Relaxed surfaces of CsY21Ni14Si14Cl14 (P-3)

Miller indices refer to the conventional cell with roughly a = 10.5 Å, c = 16.0 Å. A slab's termination, or an adsorbate's site, needn't be the most stable one. Unless it was free, the lattice is the bulk crystal's, which may come from another functional.

A (3-2-11) slab (56 Cl, 4 Cs, 56 Ni, 56 Si and 84 Y atoms), relaxed in r2SCAN+rVV10 with the first 137 atoms held:
256
Lattice="19.3452 0 0 -5.0669 23.865 0 0 0 32.1573" pbc="T T F"
Y 9.411 21.824 12.514
Cl 12.04 22.889 12.497
Si 12.495 6.082 12.592
Si 6.666 20.819 12.572
Cl 7.13 4.009 12.669
Y 9.764 5.064 12.653
Ni 0.122 9.849 12.743
Y 16.605 8.912 12.829
Ni 13.753 7.975 12.908
Y 4.107 12.757 13.014
Cl 6.748 13.831 12.978
Si 1.365 11.754 13.067
Cs 11.423 16.314 13.066
Y -0.607 19.871 13.119
Si 2.136 20.874 13.066
Ni 14.159 0.788 13.225
Cl -3.247 18.798 13.155
Y 6.24 23.716 13.304
Ni 3.379 22.779 13.39
Si 15.417 2.682 13.541
Y 18.148 3.7 13.479
Cl 1.437 4.755 13.464
Cl 10.805 9.739 13.636
Y 13.435 10.804 13.618
Si 16.18 11.809 13.561
Ni 3.788 15.587 13.704
Y 0.934 14.656 13.788
Ni -1.924 13.718 13.87
Cl 10.415 19.529 13.93
Si 10.871 2.755 14.036
Si 5.029 17.485 14.021
Y 7.728 18.525 13.978
Cl 5.475 0.672 14.144
Y 8.139 1.755 14.092
Ni 17.833 6.53 14.183
Ni 12.119 4.653 14.347
Y 14.973 5.591 14.266
Cl 5.108 10.499 14.41
Si -0.257 8.424 14.496
Y 2.479 9.436 14.457
Si 0.496 17.565 14.52
Cl 14.444 15.485 14.577
Y -2.232 16.56 14.571
Y 4.606 20.393 14.749
Ni 7.464 21.328 14.665
Ni 1.748 19.458 14.833
Y 16.51 0.36 14.928
Cl -0.166 1.435 14.922
Y 11.8 7.484 15.042
Si 14.535 8.496 15.002
Si 8.715 23.221 14.978
Cl 9.171 6.422 15.088
Y -0.695 11.33 15.232
Ni 2.159 12.267 15.152
Ni 15.791 10.39 15.315
Y 6.139 15.166 15.407
Cl 8.803 16.248 15.354
Si 3.407 14.165 15.462
Y 1.484 22.261 15.52
Si 4.183 23.301 15.478
Ni 16.202 3.203 15.629
Cl -1.203 21.256 15.568
Y 13.344 2.264 15.71
Ni 10.491 1.334 15.795
Si 17.444 5.111 15.938
Y 0.844 6.116 15.88
Cl 3.473 7.181 15.863
Cl 12.841 12.166 16.035
Y 15.475 13.221 16.019
Si -1.139 14.239 15.958
Ni 5.833 18.006 16.109
Y 2.972 17.069 16.195
Ni 0.119 16.132 16.274
Cl 12.459 21.988 16.344
Cs 2.856 0.606 16.432
Si 12.914 5.166 16.432
Si 7.076 19.911 16.433
Y 9.819 20.914 16.379
Cl 7.531 3.09 16.52
Y 10.171 4.163 16.485
Ni 0.525 8.945 16.591
Y 17.018 8.008 16.67
Ni 14.157 7.071 16.756
Y 4.515 11.857 16.845
Cl 7.149 12.912 16.83
Si 1.783 10.839 16.907
Si 2.546 19.967 16.927
Cl -2.828 17.896 17.002
Y -0.199 18.962 16.984
Ni 9.499 23.744 17.07
Ni 3.787 21.875 17.235
Y 6.645 22.814 17.154
Y 18.506 2.817 17.344
Cl 1.848 3.821 17.296
Si 15.807 1.777 17.387
Si 16.582 10.912 17.402
Cl 11.186 8.829 17.51
Y 13.85 9.912 17.457
Ni 4.199 14.687 17.549
Y 1.339 13.748 17.632
Ni -1.515 12.81 17.713
Y 8.19 17.593 17.823
Cl 10.819 18.656 17.776
Y 8.547 0.852 17.937
Si 11.275 1.857 17.886
Si 5.455 16.581 17.862
Cl 0.811 23.643 17.943
Ni -1.103 5.62 18.031
Y 15.384 4.685 18.115
Ni 12.526 3.75 18.199
Si 0.148 7.513 18.344
Y 2.876 8.517 18.294
Cl 5.545 9.592 18.288
Y -1.834 15.641 18.408
Si 0.901 16.653 18.368
Cl 14.882 14.579 18.454
Ni 7.87 20.425 18.518
Y 5.017 19.487 18.598
Cl 0.236 0.54 18.72
Ni 2.157 18.547 18.681
Si 14.961 7.593 18.844
Si 9.119 22.322 18.828
Y 11.851 23.323 18.773
Cl 9.575 5.548 18.934
Y 12.262 6.553 18.886
Ni 2.569 11.36 18.995
Y -0.29 10.421 19.076
Ni 16.202 9.491 19.16
Y 6.555 14.273 19.246
Cl 9.184 15.339 19.229
Si 3.81 13.268 19.304
Si 4.573 22.396 19.323
Cl -0.793 20.323 19.4
Y 1.841 21.378 19.385
Ni 16.611 2.298 19.475
Ni 10.898 0.424 19.64
Y 13.75 1.361 19.561
Y 0.085 8.051 8.472
Cl 2.738 8.599 8.541
Ni -0.285 10.804 9.045
Si 0.954 12.733 9.109
Y 16.316 9.834 9.176
Y 3.641 13.76 9.322
Cl 6.235 14.41 9.335
Ni 13.946 1.685 9.541
Cl 0.929 5.632 9.557
Si 15.755 12.665 9.579
Si 14.953 3.641 9.685
Cl 10.706 10.495 9.719
Y 17.613 4.699 9.754
Y 13.148 11.634 9.956
Y 0.538 15.552 9.994
Ni 3.355 16.584 10.035
Ni -2.235 14.435 10.127
Si 4.689 18.447 10.077
Ni 17.365 7.433 10.251
Cs 5.867 8.008 10.283
Y 7.364 19.46 10.289
Cl 9.934 20.205 10.337
Y 14.66 6.454 10.507
Y 2.035 10.403 10.543
Cl 4.693 11.346 10.544
Si 0.052 18.426 10.576
Si -0.669 9.311 10.727
Y -2.565 17.338 10.874
Y 4.156 21.233 10.942
Cl 18.716 2.405 10.982
Cl 14.179 16.51 11.005
Ni 6.904 22.384 10.987
Si 13.354 0.292 11.132
Y 16.086 1.32 11.124
Cl 9.04 7.181 11.062
Si 14.161 9.344 11.14
Ni 1.37 20.216 11.073
Ni 1.719 13.177 11.283
Y 11.442 8.443 11.362
Ni 15.42 11.28 11.443
Y -1.085 12.254 11.366
Si 8.846 0.239 11.546
Y 5.722 16.063 11.464
Cl 8.375 17.13 11.527
Si 2.965 15.068 11.665
Ni 15.761 4.148 11.774
Y 1.075 23.069 11.798
Y 12.937 3.151 11.877
Ni 10.108 2.074 12.041
Si 17.047 6.037 12.124
Y 0.443 7.003 12.083
Cl 3.079 8.05 12.096
Cl 12.405 13.088 12.134
Y 15.153 14.15 12.063
Cl -1.465 22.277 12.055
Si -1.474 15.129 12.152
Ni 5.389 18.919 12.244
Y 2.567 17.994 12.298
Ni -0.244 17.043 12.408
Cl 3.934 6.234 19.691
Y 3.324 16.204 19.663
Si 17.811 4.221 19.757
Y 1.247 5.135 19.811
Cl 13.261 11.233 19.846
Si -0.708 13.315 19.775
Cs 8.563 8.776 19.913
Y 15.88 12.331 19.857
Cl 12.706 20.97 19.907
Ni 6.145 17.237 19.999
Y 10.194 20.105 20.075
Si 13.361 4.264 20.239
Ni 0.619 15.196 20.16
Si 7.486 19.062 20.316
Cl 7.973 2.211 20.395
Y 10.595 3.265 20.445
Ni 0.913 8.006 20.454
Ni 14.613 6.159 20.617
Y 17.422 7.082 20.559
Y 4.854 10.961 20.605
Cl 7.341 11.977 20.559
Si 2.191 9.904 20.745
Cl 2.127 2.755 20.811
Y 0.369 17.915 20.812
Si 3.04 18.95 20.845
Ni 9.847 23.025 20.82
Ni 4.246 20.859 20.915
Y 7.051 21.948 20.93
Cl -2.223 16.967 21.046
Y 18.906 2.02 21.054
Si 17.005 9.998 21.188
Si 16.261 0.932 21.299
Cl 11.634 7.931 21.334
Y 14.263 8.998 21.396
Y 1.607 12.683 21.465
Ni 3.863 14.425 21.463
Ni -1.07 11.86 21.565
Si 5.449 15.975 21.637
Cl 1.327 22.969 21.564
Y 3.87 23.778 21.611
Si 11.649 0.868 21.801
Ni 12.979 2.728 21.847
Ni -0.764 4.873 21.772
Y 15.793 3.79 21.911
Y 3.236 7.619 21.888
Cl 5.708 8.772 22.044
Ni 3.483 17.038 22.085
Si 1.783 15.531 22.153
Si 0.64 6.604 22.295
Cl 15.473 13.702 22.348
Y -1.182 14.622 22.267
Cl 10.06 4.943 22.543
Y 12.665 5.576 22.579
Si 15.34 6.586 22.782
Ni 16.608 8.487 22.831
Y 0.009 9.454 22.818
Cl 13.759 10.648 23.508
Y 16.342 11.338 23.539
Si -0.282 12.242 23.738
Ni 0.969 14.131 23.714

A (20-21) slab (42 Cl, 3 Cs, 42 Ni, 42 Si and 63 Y atoms), relaxed in r2SCAN+rVV10 with the first 95 atoms held:
192
Lattice="10.5113 0 0 5.2556 33.7322 0 0 0 31.6244" pbc="T T F"
Ni 12.762 20.065 12.573
Y 4.503 22.052 12.68
Ni 6.759 24.043 12.787
Cl 5.997 16.301 12.9
Y 8.268 18.066 12.915
Si 2.995 7.138 13.007
Si 10.511 19.918 12.985
Y 5.256 8.943 13.061
Cl 7.48 10.755 13.124
Ni 6.757 3.02 13.2
Y 9.013 5.01 13.308
Ni 11.258 7 13.417
Cl 5.256 33.024 13.507
Y 2.25 1.02 13.553
Si 4.503 2.882 13.621
Si 12.766 23.843 13.639
Y 4.509 25.692 13.694
Cl 6.754 27.426 13.748
Ni 6.005 19.71 13.828
Y 8.26 21.705 13.933
Ni 10.511 23.689 14.042
Cl 9.751 15.975 14.132
Cs 5.256 13.181 14.248
Y 12.008 17.717 14.161
Si 3.748 19.576 14.234
Si 6.763 6.787 14.263
Y 9.015 8.646 14.336
Cl 11.271 10.387 14.364
Ni 10.511 2.673 14.455
Y 2.251 4.658 14.564
Ni 4.506 6.652 14.669
Cl 9.013 32.669 14.749
Y 6.003 0.671 14.803
Si 8.257 2.519 14.858
Si 6.008 23.481 14.876
Y 8.261 25.343 14.944
Cl 10.511 27.071 14.99
Ni 9.765 19.363 15.08
Y 12.01 21.353 15.189
Ni 3.754 23.343 15.297
Cl 3.032 15.608 15.373
Y 5.256 17.419 15.436
Si 10.511 6.444 15.512
Si 7.516 19.224 15.49
Y 2.243 8.297 15.581
Cl 4.514 10.062 15.597
Ni 3.752 2.32 15.71
Y 6.008 4.311 15.816
Ni 8.261 6.297 15.924
Y 9.752 0.323 16.039
Cl 12.769 32.313 16.017
Si 1.5 2.166 16.117
Si 9.756 23.143 16.14
Y 12.002 24.988 16.21
Ni 3.004 19.008 16.332
Cl 14.285 26.739 16.27
Y 5.256 21 16.44
Ni 7.507 22.992 16.547
Cl 6.738 15.261 16.61
Y 9.02 17.012 16.669
Si 11.266 18.858 16.74
Si 3.756 6.102 16.762
Y 6.015 7.945 16.841
Cl 8.253 9.687 16.863
Ni 7.506 1.971 16.955
Y 9.758 3.957 17.063
Ni 1.504 5.948 17.17
Cl 5.997 31.939 17.283
Y 8.268 33.704 17.298
Si 5.256 1.824 17.368
Si 13.507 22.776 17.39
Y 5.256 24.581 17.443
Cl 7.48 26.392 17.507
Ni 6.757 18.658 17.583
Y 9.013 20.647 17.691
Ni 11.258 22.638 17.799
Cl 10.511 14.93 17.89
Y 12.761 16.657 17.935
Si 7.51 5.749 18.021
Si 4.503 18.519 18.004
Y 9.764 7.597 18.077
Cl 1.498 9.332 18.13
Ni 0.75 1.616 18.21
Y 3.004 3.611 18.316
Ni 5.256 5.595 18.425
Cl 9.751 31.613 18.515
Y 12.008 33.355 18.544
Si 9.004 1.482 18.617
Si 6.763 22.424 18.646
Cs 5.256 28.819 18.631
Y 9.015 24.284 18.718
Cl 11.271 26.025 18.747
Ni 10.511 18.311 18.837
Y 12.763 20.296 18.946
Ni 4.506 22.29 19.052
Cl 6.381 0.694 8.693
Y 8.266 2.594 8.717
Si 10.423 4.724 8.696
Ni 2.084 5.396 8.661
Si 2.278 7.555 9.241
Cl 5.592 17.263 9.365
Y 7.435 19.158 9.418
Ni 10.648 6.957 9.478
Cl 9.868 0.492 9.568
Ni 5.949 4.113 9.606
Y 7.968 6.02 9.605
Si 3.692 4.126 9.705
Y 1.449 2.306 9.767
Ni 5.259 20.817 10.224
Cl 9.114 17.142 10.3
Si 13.507 20.705 10.426
Y 7.431 22.689 10.388
Si 5.989 7.938 10.478
Y 11.272 18.946 10.499
Cl 10.41 11.138 10.559
Ni 9.755 3.771 10.704
Ni 3.776 7.518 10.83
Y 8.28 9.554 10.751
Cl 2.953 0.128 10.877
Y 5.211 1.831 10.899
Si 5.31 24.598 11.049
Si 7.522 3.611 11.176
Y 1.521 5.545 11.189
Ni 9.039 20.506 11.244
Cl 9.742 27.886 11.283
Y 7.539 26.275 11.418
Y 11.291 22.356 11.462
Cl 12.717 16.746 11.564
Y 4.482 18.438 11.576
Ni 13.642 24.253 11.615
Si 9.786 7.409 11.669
Y 1.57 9.282 11.663
Si 6.781 20.259 11.802
Ni 3.03 3.344 11.878
Y 5.254 5.365 12.089
Ni 7.52 7.315 12.154
Cl 3.627 10.995 12.188
Y 8.986 1.343 12.282
Cl 11.967 33.344 12.279
Si 0.718 3.101 12.375
Si 9.058 24.15 12.36
Y 11.344 25.961 12.465
Cl 13.369 27.746 12.831
Cs 11.17 30.203 13.559
Cl 3.886 14.627 18.736
Y 5.923 16.303 19.13
Si 11.3 5.512 19.251
Y 3.032 7.296 19.346
Si 8.207 18.195 19.257
Cl 5.308 8.93 19.38
Ni 4.488 1.301 19.471
Y 6.755 3.252 19.542
Cl 13.682 31.348 19.456
Ni 8.982 5.275 19.757
Si 10.486 22.088 19.828
Si 2.225 1.207 19.959
Ni 3.616 18.084 20.012
Y 12.772 23.915 20.045
Cl 4.573 25.646 20.04
Y 15.673 33.137 20.018
Y 9.719 16.064 20.211
Y 5.973 19.984 20.165
Y 10.488 3.076 20.441
Ni 8.227 21.842 20.392
Si 4.491 5.004 20.452
Cl 7.512 14.584 20.516
Si 11.945 17.784 20.584
Y 6.786 6.816 20.73
Ni 8.226 1.101 20.798
Cl 9.075 8.461 20.775
Ni 2.261 4.845 20.92
Y 8.98 32.786 20.861
Cl 6.823 31.133 20.96
Si 6.02 0.646 21.128
Y 6.014 23.388 21.132
Y 9.813 19.659 21.241
Si 3.762 21.665 21.197
Cl 8.15 25.221 21.327
Ni 12.01 21.526 21.4
Si 8.321 4.488 21.923
Y 10.565 6.313 21.865
Y 4.053 2.588 22.014
Ni 6.067 4.511 22.019
Ni 1.355 1.654 22.15
Cl 2.152 8.113 22.074
Y 9.842 23.19 22.211
Cl 11.686 25.084 22.274
Si 9.71 1.091 22.41
Si 1.6 3.887 22.925
Y 3.744 6.016 22.916
Ni 9.936 3.242 22.98
Cl 5.647 7.883 22.984
